Relaxed structures: P63/mmc InGaO3(0001) on P-3m1 Pd3P2S8(0001)

4 cells of InGaO3(0001) on 1 of Pd3P2S8(0001), with [2-1-10] along [11-20]; the film is strained by +3.3% and +3.3% in the plane and −2.9% along its normal. The learned potential PET-MAD placed the film on the substrate, for up to three pairs of terminations. DFT then relaxed up to 6 Å on each side of the interface, with the rest of the substrate held and the rest of the film rigid, and the same atoms of each slab alone.

The interface (12 Ga, 12 In, 36 O, 6 P, 9 Pd and 24 S atoms), relaxed in r2SCAN+rVV10:
99
Lattice="6.8632 0 0 -3.4316 5.9437 0 0 0 56" pbc="T T F"
S 3.428 1.979 7.152
P 3.432 1.985 9.05
S 1.843 1.07 10.117
S 5.018 1.069 10.12
S 3.434 3.817 10.117
Pd 3.429 0 11.473
Pd -1.714 2.975 11.476
Pd 1.711 2.977 11.471
S 0.001 2.13 12.825
S -1.588 4.881 12.829
S 1.585 4.881 12.824
P 0 3.963 13.887
S 3.432 1.981 14.411
S 0 3.963 15.793
P 3.432 1.981 16.317
S 1.845 1.066 17.371
S 5.018 1.066 17.371
S 3.432 3.813 17.371
Pd 3.432 0 18.733
Pd -1.716 2.972 18.733
Pd 1.716 2.972 18.733
S 0 2.131 20.094
S -1.586 4.878 20.094
S 1.586 4.878 20.094
P 0 3.963 21.148
S 3.432 1.981 21.672
S 0 3.963 23.054
P 3.432 1.981 23.578
S 1.843 1.057 24.632
S 5.018 1.056 24.633
S 3.429 3.808 24.65
Pd 1.711 2.959 26.001
Pd 5.147 2.959 26
Pd -0.002 5.936 25.991
S -0.004 2.101 27.37
S -1.591 4.874 27.351
S 1.582 4.872 27.355
P -0.007 3.931 28.387
O 1.674 0.713 30.074
O 5.127 0.719 30.073
S -0.01 3.852 30.322
Ga 3.401 0.458 30.729
Ga -0.031 0.766 30.733
O 3.399 0.659 32.542
O -0.033 0.703 32.55
O -1.738 3.698 32.704
O 1.67 3.698 32.705
In 3.398 2.743 33.589
In -0.034 2.741 33.663
In -1.75 5.622 33.688
In 1.683 5.621 33.69
O 1.69 1.658 34.608
O 5.106 1.658 34.609
O -0.034 4.717 34.667
O 3.398 4.714 34.656
Ga 1.682 1.699 36.552
Ga 5.114 1.699 36.552
O -0.034 2.69 36.553
O 3.397 2.69 36.553
Ga -0.034 4.671 36.552
Ga 3.398 4.671 36.552
O -1.75 5.662 36.553
O 1.682 5.662 36.553
O 1.682 1.698 38.476
O 5.113 1.698 38.476
O -0.034 4.67 38.476
O 3.397 4.67 38.476
In -0.034 2.689 39.471
In 3.398 2.689 39.471
In -1.749 5.66 39.471
In 1.682 5.66 39.471
O -0.033 0.707 40.465
O 3.399 0.707 40.465
O -1.749 3.679 40.465
O 1.683 3.679 40.465
Ga -0.033 0.707 42.39
Ga 3.398 0.707 42.39
O -0.033 2.687 42.391
O 3.398 2.687 42.391
Ga -1.749 3.678 42.39
Ga 1.682 3.678 42.39
O -1.749 5.659 42.391
O 1.683 5.659 42.391
O -0.033 0.741 44.344
O 3.398 0.741 44.344
O -1.749 3.648 44.281
O 1.683 3.648 44.281
In -0.033 2.734 45.233
In 3.399 2.734 45.233
In -1.749 5.604 45.353
In 1.683 5.604 45.353
O -0.032 4.642 46.259
O 3.399 4.642 46.259
O 1.684 1.747 46.386
O 5.115 1.747 46.386
Ga 1.675 2.018 48.183
Ga 5.107 2.018 48.183
O -0.041 2.075 48.829
O 3.391 2.075 48.829

The strained slab of P63/mmc InGaO3(0001) alone (12 Ga, 12 In and 36 O atoms), relaxed in r2SCAN+rVV10:
60
Lattice="6.8632 0 0 -3.4316 5.9437 0 0 0 32" pbc="T T F"
O 1.675 0.273 6.669
O 5.106 0.273 6.669
Ga -0.041 0.332 7.306
Ga 3.39 0.332 7.306
O -0.041 0.647 9.088
O 3.391 0.647 9.088
O -1.757 3.7 9.206
O 1.675 3.7 9.206
In -0.041 2.735 10.116
In 3.391 2.735 10.116
In -1.757 5.604 10.244
In 1.675 5.604 10.245
O 1.675 1.653 11.127
O 5.107 1.653 11.127
O -0.041 4.688 11.192
O 3.391 4.688 11.192
Ga 1.675 1.682 13.079
Ga 5.107 1.682 13.079
O -0.041 2.673 13.08
O 3.391 2.673 13.08
Ga -0.04 4.654 13.079
Ga 3.391 4.654 13.079
O -1.757 5.645 13.08
O 1.675 5.645 13.08
O 1.675 1.682 15.004
O 5.107 1.682 15.004
O -0.041 4.653 15.004
O 3.391 4.653 15.004
In -0.04 2.672 15.998
In 3.391 2.672 15.998
In -1.756 5.644 15.998
In 1.676 5.644 15.998
O -0.039 0.69 16.993
O 3.392 0.69 16.993
O -1.755 3.662 16.993
O 1.677 3.662 16.993
Ga -0.04 0.69 18.917
Ga 3.391 0.69 18.917
O -0.04 2.67 18.918
O 3.392 2.67 18.918
Ga -1.756 3.661 18.917
Ga 1.676 3.661 18.917
O -1.756 5.642 18.918
O 1.676 5.642 18.918
O -1.755 3.631 20.808
O 1.677 3.631 20.808
O -0.04 0.724 20.871
O 3.392 0.724 20.871
In -0.039 2.717 21.761
In 3.392 2.717 21.761
In -1.755 5.587 21.881
In 1.676 5.587 21.881
O -0.039 4.625 22.787
O 3.393 4.625 22.787
O 1.677 1.73 22.914
O 5.109 1.73 22.914
Ga 1.669 2.001 24.71
Ga 5.1 2.001 24.71
O -0.048 2.058 25.356
O 3.384 2.058 25.356
